Relaxed structures from a DFT study of C on As's site at the Ga core of the perfect 60° dislocation in GaAs (F-43m)

They can include metastable forms and reference structures, such as a clean host or a free molecule. Learned potentials proposed many of the starting structures, and made any amorphous part.

The defect in the dipole's cell (As287CGa288, charge +1), relaxed in r2SCAN:
576
Lattice="18.9511 -19.7375 -0.8986 22.6495 19.7375 0.508 0 0 16.0337" pbc="T T T"
As 24.836 -0.43 -0.226
As 23.017 -3.706 0.01
Ga 18.338 -2.878 -0.008
Ga 25.327 -2.868 0.013
Ga 23.183 -6.171 0.138
As 16.098 -3.753 0.08
As 20.624 -16.862 0.207
Ga 16.04 -16.04 0.233
Ga 23.008 -16.027 0.204
As 23.182 -13.56 0.234
Ga 25.549 -12.763 0.25
As 25.606 -10.272 0.229
Ga 20.923 -9.455 0.219
As 20.874 -6.992 0.159
As 27.963 -6.912 0.204
Ga 16.268 -6.197 0.218
As 30.346 -3.417 0.185
As 16.256 -13.589 0.324
Ga 18.561 -12.748 0.26
As 18.617 -10.29 0.265
Ga 27.954 -9.432 0.269
Ga 30.306 -5.974 0.27
Ga 14.064 -9.492 0.38
As 14.012 -7.066 0.386
Ga 11.646 -3.015 0.409
As 11.137 -0.641 0.382
As 11.783 -10.302 0.512
Ga 32.882 -2.657 0.462
Ga 9.479 -6.371 0.62
As 7.167 -7.058 0.727
As 9.473 -3.988 0.748
As 40.422 -0.435 0.662
As 33.512 -0.223 0.703
Ga 35.919 0.455 0.706
Ga 32.308 3.83 0.656
As 36.365 2.886 0.789
Ga 5.174 -2.86 0.877
Ga 34.428 7.028 0.935
Ga 1.189 0.437 1.045
As 32.15 6.243 1.019
As 5.707 -0.442 1.072
Ga 8.131 0.332 1.068
As 8.816 2.746 1.138
As 30 3.102 1.092
Ga 27.578 7.064 1.23
Ga 29.823 10.271 1.164
Ga 11.355 3.456 1.266
As 11.314 6.007 1.25
Ga 13.651 6.929 1.327
As 13.658 9.452 1.275
As 27.529 9.487 1.257
Ga 16.001 10.283 1.349
Ga 25.336 13.586 1.339
Ga 25.463 3.738 1.419
As 18.407 6.156 1.41
As 25.322 6.184 1.355
Ga 20.716 6.982 1.406
As 20.672 9.445 1.377
Ga 22.978 10.279 1.35
As 23.032 12.737 1.38
As 16.064 12.774 1.353
Ga 18.426 13.564 1.395
As 25.508 16.039 1.421
As 14.447 -0.539 1.545
As 16.256 2.837 1.465
As 23.222 2.859 1.513
Ga 18.561 3.689 1.496
As 18.625 16.028 1.458
Ga 20.997 16.865 1.464
Ga 16.679 0.389 1.67
Ga 23.634 0.419 1.736
As 21.372 -0.437 1.752
As 28.284 -0.354 1.78
As 19.52 -3.713 2.019
Ga 21.8 -2.88 1.983
Ga 30.297 0.895 2.044
As 26.609 -3.654 2.061
Ga 14.932 -2.925 2.065
Ga 28.956 -2.762 2.118
As 17.147 -16.877 2.233
Ga 19.495 -16.027 2.209
Ga 22.029 -12.737 2.237
As 22.089 -10.27 2.226
Ga 24.421 -9.453 2.222
As 17.421 -7.013 2.224
As 24.39 -6.975 2.158
Ga 19.701 -6.171 2.155
Ga 26.719 -6.134 2.184
As 19.696 -13.568 2.259
Ga 15.164 -12.736 2.341
As 29.119 -10.312 2.292
Ga 17.48 -9.463 2.273
As 31.479 -6.875 2.305
As 15.197 -10.3 2.373
Ga 12.873 -6.27 2.406
Ga 33.851 -6.086 2.442
As 12.748 -3.855 2.393
Ga 10.641 -9.532 2.534
As 34.007 -3.59 2.484
As 10.616 -7.132 2.597
Ga 36.451 -2.852 2.565
As 36.978 -0.428 2.693
Ga 39.346 0.42 2.675
Ga 6.08 -6.214 2.754
Ga 8.463 -3.093 2.793
Ga 32.599 0.747 2.782
As 6.163 -3.782 2.859
As 33.141 3.114 2.871
Ga 35.439 3.77 2.853
As 35.529 6.2 2.933
As 2.268 -0.415 3.045
Ga 31.028 7.052 3.041
As 9.047 -0.726 3.096
Ga 4.645 0.433 3.075
As 5.192 2.862 3.106
Ga 7.644 3.622 3.136
Ga 28.829 3.884 3.116
As 30.979 9.467 3.127
As 7.755 6.114 3.16
As 28.734 6.291 3.214
Ga 10.136 6.895 3.233
As 12.667 2.709 3.31
As 24.117 9.454 3.348
Ga 12.489 10.33 3.257
Ga 26.401 10.298 3.275
As 26.431 12.736 3.328
Ga 13.147 0.239 3.428
As 26.643 2.915 3.414
Ga 14.99 3.64 3.426
As 14.879 6.127 3.356
As 21.888 6.159 3.416
Ga 17.207 6.972 3.4
Ga 24.171 7.003 3.362
As 17.18 9.451 3.362
Ga 19.511 10.266 3.38
As 19.574 12.733 3.398
Ga 21.903 13.564 3.393
Ga 24.435 16.888 3.439
As 19.773 2.86 3.527
Ga 22.052 3.702 3.501
As 22.101 16.024 3.46
As 17.903 -0.441 3.721
Ga 20.168 0.412 3.717
Ga 27.059 0.496 3.729
As 24.834 -0.43 3.784
As 23.019 -3.705 4.018
Ga 18.339 -2.876 4.001
Ga 25.33 -2.868 4.022
Ga 23.185 -6.17 4.147
As 16.098 -3.75 4.089
As 20.617 -16.859 4.21
Ga 23.003 -16.027 4.209
As 23.18 -13.56 4.242
As 25.605 -10.273 4.237
Ga 20.927 -9.453 4.228
As 20.876 -6.99 4.168
As 27.96 -6.917 4.213
Ga 16.27 -6.193 4.227
As 30.341 -3.429 4.197
Ga 16.099 -16.038 4.268
As 16.266 -13.584 4.334
Ga 25.547 -12.765 4.258
Ga 18.57 -12.743 4.27
As 18.622 -10.286 4.274
Ga 27.953 -9.436 4.277
Ga 30.303 -5.984 4.28
Ga 14.07 -9.484 4.391
As 14.014 -7.06 4.395
Ga 11.646 -3.017 4.416
As 11.137 -0.643 4.391
As 11.788 -10.296 4.52
Ga 32.88 -2.72 4.5
Ga 9.48 -6.375 4.626
As 7.172 -7.073 4.727
As 40.425 -0.432 4.672
Ga 35.91 0.443 4.703
As 9.473 -3.992 4.755
As 33.504 -0.303 4.753
As 36.44 2.867 4.848
Ga 5.175 -2.862 4.888
Ga 32.151 3.96 4.96
Ga 34.449 7.034 4.959
As 5.706 -0.443 5.083
Ga 8.13 0.332 5.077
Ga 1.191 0.44 5.054
As 8.813 2.745 5.147
As 29.916 3.099 5.141
As 32.136 6.346 5.061
Ga 27.582 7.059 5.238
Ga 29.832 10.251 5.156
Ga 11.354 3.456 5.275
As 11.313 6.007 5.258
Ga 13.65 6.93 5.335
As 13.657 9.453 5.283
As 27.534 9.482 5.26
Ga 25.337 13.585 5.347
Ga 25.48 3.737 5.416
As 18.408 6.157 5.42
As 25.327 6.182 5.361
Ga 20.718 6.982 5.415
As 20.673 9.445 5.386
Ga 15.999 10.288 5.353
Ga 22.979 10.279 5.36
As 23.032 12.738 5.389
As 16.059 12.781 5.355
Ga 18.424 13.563 5.403
As 25.507 16.039 5.43
As 16.258 2.839 5.475
As 23.235 2.86 5.515
Ga 18.564 3.69 5.507
As 18.621 16.027 5.465
Ga 20.994 16.867 5.471
As 14.449 -0.537 5.554
Ga 16.681 0.39 5.679
Ga 23.634 0.419 5.747
As 21.372 -0.436 5.762
As 28.282 -0.358 5.788
As 19.521 -3.712 6.028
Ga 21.802 -2.879 5.992
As 26.608 -3.655 6.071
Ga 14.933 -2.923 6.074
Ga 28.956 -2.769 6.132
Ga 30.283 0.896 6.075
Ga 19.515 -16.025 6.228
Ga 22.032 -12.735 6.247
As 22.091 -10.268 6.236
Ga 24.422 -9.452 6.231
As 17.423 -7.011 6.233
As 24.39 -6.976 6.167
Ga 19.703 -6.169 6.164
Ga 26.719 -6.135 6.193
As 17.179 -16.883 6.267
As 19.7 -13.566 6.27
As 29.117 -10.315 6.301
Ga 17.484 -9.46 6.283
As 31.477 -6.881 6.316
Ga 15.176 -12.733 6.352
As 15.2 -10.296 6.383
Ga 12.874 -6.266 6.416
As 12.749 -3.852 6.402
Ga 10.646 -9.529 6.547
Ga 33.853 -6.11 6.462
As 34.014 -3.625 6.515
As 10.618 -7.129 6.606
Ga 36.45 -2.859 6.577
As 36.969 -0.429 6.699
Ga 39.344 0.418 6.685
Ga 6.087 -6.228 6.759
Ga 8.465 -3.096 6.8
Ga 32.582 0.739 6.804
As 6.167 -3.792 6.865
Ga 35.448 3.788 6.871
As 33.158 3.098 6.983
As 35.536 6.21 6.954
As 9.047 -0.728 7.103
As 2.265 -0.413 7.056
Ga 4.642 0.435 7.084
As 5.183 2.864 7.115
Ga 7.639 3.622 7.144
Ga 31.008 7.102 7.093
Ga 28.787 3.896 7.171
As 7.752 6.114 7.169
As 28.728 6.302 7.233
Ga 10.134 6.893 7.242
As 30.973 9.504 7.153
As 12.668 2.71 7.318
Ga 12.486 10.326 7.267
Ga 26.407 10.295 7.282
As 26.434 12.733 7.334
Ga 13.147 0.24 7.436
As 26.618 2.91 7.438
Ga 14.99 3.641 7.434
As 14.879 6.128 7.364
As 21.893 6.158 7.424
Ga 17.206 6.976 7.408
Ga 24.176 6.999 7.372
As 17.177 9.457 7.37
As 24.122 9.451 7.355
Ga 19.51 10.268 7.389
As 19.572 12.735 7.407
Ga 21.901 13.567 7.401
Ga 24.432 16.89 7.447
As 19.783 2.861 7.535
Ga 22.066 3.701 7.509
As 22.097 16.027 7.469
As 17.906 -0.439 7.731
Ga 20.172 0.413 7.728
Ga 27.061 0.493 7.746
As 24.834 -0.431 7.795
As 23.019 -3.706 8.027
Ga 18.34 -2.875 8.01
Ga 25.329 -2.869 8.033
As 16.099 -3.75 8.098
As 20.614 -16.86 8.234
Ga 23.002 -16.027 8.225
As 25.604 -10.274 8.247
Ga 20.927 -9.453 8.238
As 20.876 -6.99 8.177
As 27.96 -6.918 8.223
Ga 16.271 -6.192 8.237
Ga 23.184 -6.171 8.156
As 30.341 -3.43 8.209
Ga 16.097 -16.04 8.285
As 16.267 -13.584 8.347
As 23.179 -13.56 8.253
Ga 25.546 -12.765 8.268
Ga 18.57 -12.744 8.282
As 18.622 -10.286 8.284
Ga 27.952 -9.436 8.287
Ga 30.303 -5.984 8.29
Ga 14.071 -9.483 8.402
As 14.015 -7.059 8.404
Ga 11.646 -3.016 8.426
As 11.137 -0.642 8.4
As 11.789 -10.295 8.532
Ga 32.881 -2.723 8.516
Ga 9.481 -6.373 8.637
As 7.172 -7.07 8.746
As 40.416 -0.431 8.687
Ga 35.908 0.442 8.713
As 9.474 -3.991 8.764
As 33.503 -0.304 8.769
Ga 5.176 -2.863 8.89
As 36.438 2.867 8.863
Ga 34.449 7.035 8.986
As 5.707 -0.444 9.087
Ga 8.131 0.332 9.084
Ga 1.185 0.44 9.066
Ga 32.148 3.963 9.062
As 32.136 6.35 9.083
As 8.814 2.746 9.153
As 29.913 3.101 9.165
Ga 29.832 10.255 9.191
Ga 11.354 3.456 9.282
As 11.313 6.007 9.267
Ga 13.65 6.93 9.344
Ga 27.579 7.067 9.258
As 13.657 9.452 9.293
As 27.532 9.488 9.274
Ga 25.484 3.735 9.45
As 18.408 6.158 9.425
As 25.328 6.181 9.375
Ga 20.718 6.982 9.422
As 20.673 9.445 9.392
Ga 16 10.285 9.368
Ga 22.98 10.278 9.365
As 23.032 12.737 9.394
As 16.06 12.778 9.378
Ga 18.423 13.563 9.414
Ga 25.338 13.584 9.353
As 25.509 16.038 9.435
As 16.258 2.839 9.481
As 23.238 2.861 9.534
Ga 18.564 3.69 9.511
As 18.619 16.028 9.479
Ga 20.992 16.867 9.483
As 14.448 -0.537 9.562
Ga 16.68 0.39 9.686
As 21.378 -0.435 9.773
As 28.29 -0.354 9.801
Ga 23.643 0.42 9.762
As 19.522 -3.712 10.037
Ga 21.802 -2.878 10.001
As 26.609 -3.654 10.081
Ga 14.933 -2.924 10.083
Ga 28.957 -2.765 10.144
Ga 30.296 0.896 10.099
Ga 19.491 -16.028 10.248
As 22.088 -10.27 10.246
Ga 24.421 -9.453 10.241
As 17.422 -7.013 10.242
As 24.39 -6.976 10.177
Ga 19.702 -6.17 10.173
Ga 26.719 -6.134 10.203
As 17.143 -16.881 10.3
As 19.694 -13.569 10.283
Ga 22.028 -12.737 10.258
As 29.118 -10.313 10.31
Ga 17.481 -9.462 10.292
As 31.477 -6.877 10.326
Ga 15.166 -12.737 10.364
As 15.198 -10.3 10.393
Ga 12.874 -6.268 10.426
As 12.749 -3.853 10.411
Ga 33.85 -6.094 10.48
As 34.004 -3.601 10.545
Ga 10.644 -9.53 10.559
As 10.617 -7.13 10.616
Ga 36.444 -2.852 10.589
As 36.952 -0.424 10.719
Ga 39.328 0.419 10.699
Ga 6.081 -6.214 10.768
Ga 8.464 -3.093 10.808
Ga 32.598 0.761 10.826
As 6.164 -3.782 10.873
Ga 35.43 3.768 10.891
As 35.531 6.199 10.975
As 9.047 -0.725 11.111
As 2.268 -0.416 11.061
Ga 4.645 0.433 11.09
As 5.192 2.862 11.123
As 33.138 3.117 11.09
Ga 31.024 7.065 11.138
Ga 7.643 3.622 11.152
Ga 28.825 3.904 11.213
As 7.755 6.114 11.178
As 28.728 6.308 11.248
As 30.98 9.477 11.177
As 12.668 2.71 11.326
Ga 10.136 6.895 11.25
Ga 12.488 10.328 11.276
Ga 26.402 10.299 11.294
As 26.432 12.736 11.343
Ga 13.148 0.241 11.445
Ga 14.99 3.641 11.441
As 14.879 6.127 11.372
As 21.889 6.159 11.432
Ga 17.208 6.972 11.416
Ga 24.173 7.002 11.381
As 17.18 9.451 11.379
As 24.118 9.453 11.364
Ga 19.511 10.266 11.396
As 19.574 12.733 11.414
Ga 21.904 13.564 11.408
As 19.775 2.86 11.542
As 26.648 2.916 11.463
Ga 22.055 3.701 11.517
As 22.101 16.023 11.475
Ga 24.436 16.887 11.454
As 17.903 -0.441 11.738
Ga 20.168 0.411 11.733
As 24.854 -0.424 11.81
Ga 27.089 0.498 11.773
As 23.02 -3.704 12.035
Ga 18.339 -2.877 12.018
Ga 25.331 -2.864 12.041
As 16.098 -3.752 12.106
As 20.624 -16.863 12.235
Ga 23.008 -16.028 12.229
Ga 20.923 -9.456 12.247
As 20.875 -6.992 12.186
As 27.962 -6.914 12.231
Ga 16.269 -6.195 12.246
Ga 23.184 -6.17 12.164
As 30.342 -3.42 12.221
Ga 16.029 -16.048 12.32
As 23.182 -13.56 12.26
Ga 18.559 -12.75 12.293
Ga 25.548 -12.764 12.276
As 18.616 -10.292 12.293
As 25.606 -10.272 12.255
Ga 27.954 -9.433 12.295
Ga 30.304 -5.976 12.298
As 16.253 -13.595 12.358
Ga 14.067 -9.487 12.412
As 14.014 -7.063 12.414
Ga 11.646 -3.014 12.434
As 11.137 -0.641 12.407
As 11.787 -10.297 12.542
Ga 32.874 -2.662 12.55
Ga 9.479 -6.371 12.645
As 7.168 -7.059 12.749
As 40.422 -0.436 12.688
Ga 35.868 0.462 12.723
As 9.473 -3.988 12.772
Ga 5.174 -2.86 12.902
As 33.447 -0.22 12.85
As 36.349 2.881 12.932
Ga 34.438 7.034 13.008
As 5.707 -0.442 13.097
Ga 8.131 0.333 13.093
Ga 1.189 0.436 13.07
As 32.15 6.283 13.122
As 8.815 2.746 13.163
As 29.971 3.113 13.192
Ga 29.825 10.269 13.189
Ga 11.355 3.456 13.291
Ga 32.27 3.871 13.341
As 11.313 6.007 13.275
Ga 27.577 7.067 13.273
As 13.658 9.452 13.301
As 27.529 9.489 13.283
Ga 25.469 3.737 13.448
As 18.407 6.156 13.435
As 25.323 6.183 13.382
Ga 13.651 6.929 13.352
Ga 20.716 6.982 13.43
As 20.672 9.445 13.401
Ga 16.002 10.282 13.374
Ga 22.978 10.279 13.375
As 23.032 12.737 13.404
As 16.064 12.772 13.381
Ga 18.426 13.563 13.421
Ga 25.337 13.585 13.363
As 25.508 16.038 13.445
As 16.256 2.838 13.49
As 23.225 2.858 13.536
Ga 18.562 3.689 13.521
As 18.624 16.027 13.483
Ga 20.997 16.864 13.488
As 14.448 -0.537 13.57
Ga 16.68 0.39 13.695
As 21.371 -0.439 13.778
As 28.347 -0.328 13.824
Ga 23.634 0.417 13.763
As 19.518 -3.718 14.045
Ga 21.799 -2.883 14.009
As 26.612 -3.646 14.088
Ga 14.933 -2.923 14.091
Ga 19.507 -16.028 14.243
Ga 24.423 -9.45 14.248
As 24.392 -6.973 14.184
Ga 19.696 -6.178 14.181
Ga 26.721 -6.127 14.21
Ga 28.957 -2.75 14.151
Ga 30.345 0.944 14.232
As 17.169 -16.889 14.282
As 19.698 -13.569 14.287
Ga 22.03 -12.736 14.264
As 22.091 -10.269 14.253
As 29.119 -10.313 14.318
Ga 17.465 -9.479 14.3
As 17.415 -7.025 14.25
As 31.479 -6.876 14.332
Ga 15.124 -12.78 14.369
As 15.18 -10.33 14.4
Ga 12.874 -6.265 14.433
As 12.749 -3.852 14.42
Ga 33.854 -6.101 14.479
As 34.022 -3.614 14.529
Ga 10.643 -9.524 14.565
As 10.617 -7.125 14.624
Ga 36.458 -2.848 14.592
As 36.961 -0.42 14.71
Ga 39.335 0.412 14.698
Ga 6.08 -6.215 14.778
Ga 8.464 -3.093 14.817
As 6.163 -3.783 14.882
Ga 32.698 1.159 14.899
Ga 35.053 3.667 14.91
C 33.14 3.124 14.981
As 35.491 6.116 14.974
As 9.047 -0.725 15.12
As 2.268 -0.416 15.07
Ga 4.645 0.434 15.099
As 5.192 2.863 15.131
Ga 31.024 7.11 15.116
Ga 7.644 3.622 15.161
Ga 28.785 3.883 15.183
As 7.755 6.114 15.186
As 30.97 9.51 15.175
As 12.668 2.709 15.335
As 28.736 6.298 15.252
Ga 10.137 6.895 15.258
Ga 12.488 10.329 15.283
Ga 26.401 10.3 15.303
As 14.879 6.127 15.381
As 21.887 6.159 15.441
Ga 17.207 6.972 15.425
Ga 24.169 7.003 15.388
As 17.18 9.451 15.388
As 24.117 9.453 15.373
Ga 19.511 10.266 15.405
As 19.574 12.733 15.423
As 26.431 12.737 15.353
Ga 21.904 13.565 15.417
Ga 13.148 0.24 15.453
As 26.611 2.909 15.46
Ga 14.99 3.641 15.451
Ga 22.053 3.701 15.524
As 22.101 16.024 15.485
Ga 24.435 16.887 15.463
As 19.773 2.859 15.551
As 17.902 -0.442 15.746
Ga 20.167 0.411 15.741
Ga 27.065 0.492 15.753
